Relaxed crystal structures

LaTiAg6 (P63/mmc), relaxed in r2SCAN:
{"group": "P6_3/mmc", "cell": {"a": 6.29, "c": 9.481}, "sites": [["La", "2a", 0, 0, 0], ["Ti", "2c", "1/3", "2/3", 0.25], ["Ag", "6g", 0.5, 0, 0], ["Ag", "6h", 0.8149, 0.6298, 0.25]]}

LaTiAg6 (P3m1), relaxed in r2SCAN:
{"group": "P3m1", "cell": {"a": 5.689, "c": 45.401}, "sites": [["La", "1a", 0, 0, 0.036], ["La", "1b", "1/3", "2/3", 0.1334], ["La", "1c", "2/3", "1/3", 0.2314], ["La", "1a", 0, 0, 0.3294], ["La", "1b", "1/3", "2/3", 0.4274], ["La", "1c", "2/3", "1/3", 0.5254], ["La", "1a", 0, 0, 0.6232], ["La", "1b", "1/3", "2/3", 0.7233], ["Ti", "1b", "1/3", "2/3", 0.8427], ["Ti", "3d", 0.8336, 0.1664, 0.8454], ["Ti", "1c", "2/3", "1/3", 0.8949], ["Ti", "3d", 0.169, 0.831, 0.8939], ["Ag", "3d", 0.4973, 0.5027, -0.0004], ["Ag", "3d", 0.8318, 0.1682, 0.0974], ["Ag", "3d", 0.165, 0.835, 0.1953], ["Ag", "3d", 0.4983, 0.5017, 0.2932], ["Ag", "3d", 0.8316, 0.1684, 0.3911], ["Ag", "3d", 0.165, 0.835, 0.4891], ["Ag", "3d", 0.4982, 0.5018, 0.5872], ["Ag", "3d", 0.8342, 0.1658, 0.685], ["Ag", "1c", "2/3", "1/3", 0.0488], ["Ag", "1a", 0, 0, 0.1467], ["Ag", "1b", "1/3", "2/3", 0.2445], ["Ag", "1c", "2/3", "1/3", 0.3425], ["Ag", "1a", 0, 0, 0.4404], ["Ag", "1b", "1/3", "2/3", 0.5384], ["Ag", "1c", "2/3", "1/3", 0.6365], ["Ag", "1a", 0, 0, 0.7376], ["Ag", "1b", "1/3", "2/3", 0.0591], ["Ag", "1c", "2/3", "1/3", 0.1576], ["Ag", "1a", 0, 0, 0.2554], ["Ag", "1b", "1/3", "2/3", 0.3534], ["Ag", "1c", "2/3", "1/3", 0.4513], ["Ag", "1a", 0, 0, 0.5491], ["Ag", "1b", "1/3", "2/3", 0.6486], ["Ag", "1c", "2/3", "1/3", 0.7366], ["Ag", "3d", 0.1655, 0.8345, 0.7897], ["Ag", "1c", "2/3", "1/3", 0.7949], ["Ag", "1b", "1/3", "2/3", 0.9468], ["Ag", "3d", 0.8356, 0.1644, 0.9475]]}

LaTiAg6 (Pmm2), relaxed in r2SCAN:
{"group": "Pmm2", "cell": {"a": 5.627, "b": 5.622, "c": 40.167}, "sites": [["La", "1a", 0, 0, 0.0814], ["La", "1d", 0.5, 0.5, 0.1797], ["La", "1a", 0, 0, 0.2764], ["La", "1d", 0.5, 0.5, 0.3737], ["La", "1a", 0, 0, 0.4709], ["La", "1d", 0.5, 0.5, 0.5681], ["La", "1a", 0, 0, 0.665], ["La", "1d", 0.5, 0.5, 0.7631], ["Ti", "2e", 0.2464, 0, 0.8918], ["Ti", "2f", 0.2481, 0.5, 0.8914], ["Ti", "2g", 0, 0.2472, 0.9405], ["Ti", "2h", 0.5, 0.2482, 0.9392], ["Ag", "2e", 0.25, 0, -0.0022], ["Ag", "2f", 0.2568, 0.5, 0.9921], ["Ag", "1b", 0, 0.5, 0.0478], ["Ag", "2h", 0.5, 0.2517, 0.0518], ["Ag", "2f", 0.261, 0.5, 0.1062], ["Ag", "1c", 0.5, 0, 0.1307], ["Ag", "2g", 0, 0.2485, 0.1548], ["Ag", "2e", 0.2476, 0, 0.2032], ["Ag", "1b", 0, 0.5, 0.2279], ["Ag", "2h", 0.5, 0.251, 0.2526], ["Ag", "2f", 0.2512, 0.5, 0.3004], ["Ag", "1c", 0.5, 0, 0.3251], ["Ag", "2g", 0, 0.2486, 0.3497], ["Ag", "2e", 0.2486, 0, 0.3976], ["Ag", "1b", 0, 0.5, 0.4223], ["Ag", "2h", 0.5, 0.2512, 0.447], ["Ag", "2f", 0.2514, 0.5, 0.4948], ["Ag", "1c", 0.5, 0, 0.5195], ["Ag", "2g", 0, 0.2487, 0.5442], ["Ag", "2e", 0.2488, 0, 0.592], ["Ag", "1b", 0, 0.5, 0.6168], ["Ag", "2h", 0.5, 0.2518, 0.6413], ["Ag", "2f", 0.2523, 0.5, 0.6894], ["Ag", "1c", 0.5, 0, 0.714], ["Ag", "2g", 0, 0.2494, 0.7383], ["Ag", "2e", 0.2545, 0, 0.7856], ["Ag", "2g", 0, 0.2553, 0.8358], ["Ag", "2h", 0.5, 0.2512, 0.8381]]}

TiAg (P-3m1), relaxed in r2SCAN:
{"group": "P-3m1", "cell": {"a": 2.926, "c": 9.374}, "sites": [["Ti", "2d", "1/3", "2/3", 0.1166], ["Ag", "2d", "2/3", "1/3", 0.3707]]}

LaTiAg6 (R3m), relaxed in r2SCAN:
{"group": "R3m", "cell": {"a": 11.107, "c": 13.596}, "sites": [["La", "9b", 0.1656, 0.8344, 0.3333], ["Ti", "9b", 0.0779, 0.9221, 0.817], ["Ag", "3a", 0, 0, 0.0055], ["Ag", "3a", 0, 0, 0.2338], ["Ag", "9b", 0.1706, 0.8294, 0.5877], ["Ag", "3a", 0, 0, 0.638], ["Ag", "9b", 0.842, 0.158, 0.2919], ["Ag", "9b", 0.9176, 0.0824, 0.4675], ["Ag", "18c", 0.6632, 0.0833, 0.4514]]}

LaTiAg6 (Pmm2), relaxed in r2SCAN:
{"group": "Pmm2", "cell": {"a": 5.663, "b": 5.641, "c": 39.939}, "sites": [["La", "1a", 0, 0, 0.0736], ["La", "1d", 0.5, 0.5, 0.1717], ["La", "1a", 0, 0, 0.2684], ["La", "1d", 0.5, 0.5, 0.3618], ["La", "1b", 0, 0.5, 0.4279], ["La", "1c", 0.5, 0, 0.5213], ["La", "1b", 0, 0.5, 0.6181], ["La", "1c", 0.5, 0, 0.7162], ["Ti", "2e", 0.2512, 0, 0.897], ["Ti", "2f", 0.2515, 0.5, 0.8968], ["Ti", "2g", 0, 0.2516, 0.9454], ["Ti", "2h", 0.5, 0.2531, 0.9451], ["Ag", "2e", 0.249, 0, -0.0014], ["Ag", "2f", 0.2442, 0.5, 0.0012], ["Ag", "2h", 0.5, 0.2451, 0.0513], ["Ag", "2f", 0.2501, 0.5, 0.0984], ["Ag", "2g", 0, 0.2481, 0.1474], ["Ag", "2e", 0.2489, 0, 0.1954], ["Ag", "2h", 0.5, 0.2516, 0.2448], ["Ag", "2f", 0.246, 0.5, 0.2921], ["Ag", "2g", 0, 0.2474, 0.3444], ["Ag", "2e", 0.2498, 0, 0.3948], ["Ag", "2h", 0.5, 0.2474, 0.4451], ["Ag", "2f", 0.2542, 0.5, 0.4975], ["Ag", "2g", 0, 0.2518, 0.5448], ["Ag", "2e", 0.2503, 0, 0.5942], ["Ag", "2h", 0.5, 0.2475, 0.642], ["Ag", "2f", 0.2494, 0.5, 0.6908], ["Ag", "2g", 0, 0.2449, 0.738], ["Ag", "2e", 0.2529, 0, 0.7898], ["Ag", "2f", 0.2576, 0.5, 0.7871], ["Ag", "2g", 0, 0.2524, 0.8425], ["Ag", "2h", 0.5, 0.2509, 0.842], ["Ag", "1c", 0.5, 0, 0.1226], ["Ag", "1b", 0, 0.5, 0.2198], ["Ag", "1c", 0.5, 0, 0.3156], ["Ag", "1a", 0, 0, 0.4739], ["Ag", "1d", 0.5, 0.5, 0.5697], ["Ag", "1a", 0, 0, 0.6676]]}

LaTiAg6 (Pm), relaxed in r2SCAN:
{"group": "Pm", "cell": {"a": 5.629, "b": 5.634, "c": 40.107, "beta": 92.03}, "sites": [["La", "1a", 0.012, 0, 0.0814], ["La", "1b", 0.5364, 0.5, 0.1805], ["La", "1a", 0.0605, 0, 0.2774], ["La", "1b", 0.5853, 0.5, 0.3747], ["La", "1a", 0.1078, 0, 0.472], ["La", "1b", 0.6317, 0.5, 0.5693], ["La", "1a", 0.1556, 0, 0.6663], ["La", "1b", 0.6805, 0.5, 0.7645], ["Ti", "2c", 0.2137, 0.2467, 0.8934], ["Ti", "2c", 0.7134, 0.2481, 0.8927], ["Ti", "1a", 0.4755, 0, 0.9417], ["Ti", "1a", 0.9757, 0, 0.9421], ["Ti", "1b", 0.4759, 0.5, 0.9409], ["Ti", "1b", 0.9752, 0.5, 0.9409], ["Ag", "2c", 0.2361, 0.2518, 0.9962], ["Ag", "2c", 0.7426, 0.2518, 0.9961], ["Ag", "1a", 0.503, 0, 0.0455], ["Ag", "1b", 0.2541, 0.5, 0.0576], ["Ag", "1b", 0.7571, 0.5, 0.0576], ["Ag", "2c", 0.5184, 0.2555, 0.1075], ["Ag", "1b", 0.0243, 0.5, 0.1304], ["Ag", "1a", 0.2776, 0, 0.1559], ["Ag", "1a", 0.7831, 0, 0.1559], ["Ag", "2c", 0.0424, 0.2482, 0.2041], ["Ag", "1a", 0.5482, 0, 0.2288], ["Ag", "1b", 0.3058, 0.5, 0.2535], ["Ag", "1b", 0.8036, 0.5, 0.2535], ["Ag", "2c", 0.5664, 0.2512, 0.3013], ["Ag", "1b", 0.0735, 0.5, 0.3261], ["Ag", "1a", 0.3278, 0, 0.3508], ["Ag", "1a", 0.8303, 0, 0.3507], ["Ag", "2c", 0.0906, 0.2487, 0.3987], ["Ag", "1a", 0.5962, 0, 0.4234], ["Ag", "1b", 0.3536, 0.5, 0.4481], ["Ag", "1b", 0.8514, 0.5, 0.4481], ["Ag", "2c", 0.6137, 0.2513, 0.496], ["Ag", "1b", 0.1192, 0.5, 0.5207], ["Ag", "1a", 0.3748, 0, 0.5454], ["Ag", "1a", 0.8771, 0, 0.5454], ["Ag", "2c", 0.1377, 0.2489, 0.5932], ["Ag", "1a", 0.6434, 0, 0.618], ["Ag", "1b", 0.4016, 0.5, 0.6427], ["Ag", "1b", 0.8982, 0.5, 0.6426], ["Ag", "2c", 0.6618, 0.2523, 0.6908], ["Ag", "1b", 0.1677, 0.5, 0.7153], ["Ag", "1a", 0.424, 0, 0.7397], ["Ag", "1a", 0.925, 0, 0.7397], ["Ag", "2c", 0.1862, 0.2546, 0.787], ["Ag", "1a", 0.4552, 0, 0.8371], ["Ag", "1a", 0.9448, 0, 0.8373], ["Ag", "1b", 0.4506, 0.5, 0.8396], ["Ag", "1b", 0.9487, 0.5, 0.8396]]}

LaTiAg6 (Pm), relaxed in r2SCAN:
{"group": "Pm", "cell": {"a": 5.627, "b": 5.652, "c": 49.956, "beta": 91.62}, "sites": [["La", "1a", 0.016, 0, 0.0653], ["La", "1b", 0.5352, 0.5, 0.1449], ["La", "1a", 0.0547, 0, 0.2225], ["La", "1b", 0.5745, 0.5, 0.3005], ["La", "1a", 0.0942, 0, 0.3785], ["La", "1b", 0.614, 0.5, 0.4565], ["La", "1a", 0.1342, 0, 0.5345], ["La", "1b", 0.6539, 0.5, 0.6126], ["La", "1a", 0.1731, 0, 0.6905], ["La", "1b", 0.6923, 0.5, 0.7683], ["Ti", "1a", 0.4589, 0, 0.8701], ["Ti", "1a", 0.9742, 0, 0.8698], ["Ti", "2c", 0.2262, 0.2482, 0.9142], ["Ti", "2c", 0.7285, 0.247, 0.9138], ["Ti", "1a", 0.4872, 0, 0.9528], ["Ti", "1a", 0.9869, 0, 0.9538], ["Ti", "1b", 0.4877, 0.5, 0.9532], ["Ti", "1b", 0.988, 0.5, 0.9537], ["Ag", "1b", 0.0082, 0.5, 0.0366], ["Ag", "2c", 0.511, 0.2485, 0.0464], ["Ag", "1b", 0.2762, 0.5, 0.0864], ["Ag", "1b", 0.7656, 0.5, 0.0864], ["Ag", "1a", 0.5258, 0, 0.1048], ["Ag", "2c", 0.0304, 0.2471, 0.1251], ["Ag", "1a", 0.2885, 0, 0.1637], ["Ag", "1a", 0.7916, 0, 0.1637], ["Ag", "1b", 0.045, 0.5, 0.1836], ["Ag", "2c", 0.55, 0.2508, 0.2034], ["Ag", "1b", 0.3106, 0.5, 0.2416], ["Ag", "1b", 0.8086, 0.5, 0.2416], ["Ag", "1a", 0.5644, 0, 0.2616], ["Ag", "2c", 0.0697, 0.2488, 0.2813], ["Ag", "1a", 0.3284, 0, 0.3196], ["Ag", "1a", 0.8302, 0, 0.3196], ["Ag", "1b", 0.0844, 0.5, 0.3395], ["Ag", "2c", 0.5894, 0.2508, 0.3593], ["Ag", "1b", 0.3498, 0.5, 0.3976], ["Ag", "1b", 0.8484, 0.5, 0.3976], ["Ag", "1a", 0.6041, 0, 0.4175], ["Ag", "2c", 0.1092, 0.249, 0.4373], ["Ag", "1a", 0.3682, 0, 0.4756], ["Ag", "1a", 0.8697, 0, 0.4756], ["Ag", "1b", 0.124, 0.5, 0.4955], ["Ag", "2c", 0.6293, 0.2511, 0.5153], ["Ag", "1b", 0.39, 0.5, 0.5536], ["Ag", "1b", 0.8878, 0.5, 0.5537], ["Ag", "1a", 0.644, 0, 0.5735], ["Ag", "2c", 0.1491, 0.2489, 0.5933], ["Ag", "1a", 0.4073, 0, 0.6317], ["Ag", "1a", 0.9098, 0, 0.6317], ["Ag", "1b", 0.1636, 0.5, 0.6515], ["Ag", "2c", 0.6683, 0.2505, 0.6713], ["Ag", "1b", 0.4297, 0.5, 0.7096], ["Ag", "1b", 0.9258, 0.5, 0.7096], ["Ag", "1a", 0.6828, 0, 0.7301], ["Ag", "2c", 0.1873, 0.2497, 0.749], ["Ag", "1a", 0.4515, 0, 0.7867], ["Ag", "1a", 0.9407, 0, 0.7867], ["Ag", "2c", 0.2056, 0.2581, 0.8261], ["Ag", "2c", 0.7058, 0.2526, 0.8286], ["Ag", "1b", 0.466, 0.5, 0.8706], ["Ag", "1b", 0.9669, 0.5, 0.8704], ["Ag", "2c", 0.2502, 0.2463, 0.9971], ["Ag", "2c", 0.7467, 0.2463, 0.9971]]}

LaTiAg6 (C2/m), relaxed in r2SCAN:
{"group": "C2/m", "cell": {"a": 8.75, "b": 7.479, "c": 39.122, "beta": 96.44}, "sites": [["La", "4i", 0.0006, 0, 0.1123], ["La", "4i", 0.2803, 0, 0.9973], ["La", "4i", 0.3178, 0, 0.777], ["La", "4i", 0.3599, 0, 0.3341], ["Ti", "4i", 0.1368, 0, 0.524], ["Ti", "4i", 0.3611, 0, 0.4741], ["Ti", "8j", 0.1126, 0.2569, 0.4757], ["Ag", "4i", 0.0563, 0, 0.6935], ["Ag", "4i", 0.0833, 0, 0.4251], ["Ag", "4i", 0.0987, 0, 0.2505], ["Ag", "4i", 0.2254, 0, 0.6377], ["Ag", "4i", 0.2656, 0, 0.1947], ["Ag", "4i", 0.4143, 0, 0.5826], ["Ag", "4i", 0.4064, 0, 0.9186], ["Ag", "4i", 0.4221, 0, 0.1387], ["Ag", "8j", 0.0148, 0.1985, 0.0364], ["Ag", "8j", 0.0245, 0.1913, 0.8109], ["Ag", "8j", 0.0728, 0.1979, 0.3665], ["Ag", "8j", 0.1122, 0.3095, 0.7432], ["Ag", "8j", 0.1642, 0.2551, 0.5824], ["Ag", "8j", 0.1554, 0.3094, 0.3], ["Ag", "8j", 0.2086, 0.3111, 0.9224], ["Ag", "8j", 0.2086, 0.3089, 0.1449]]}
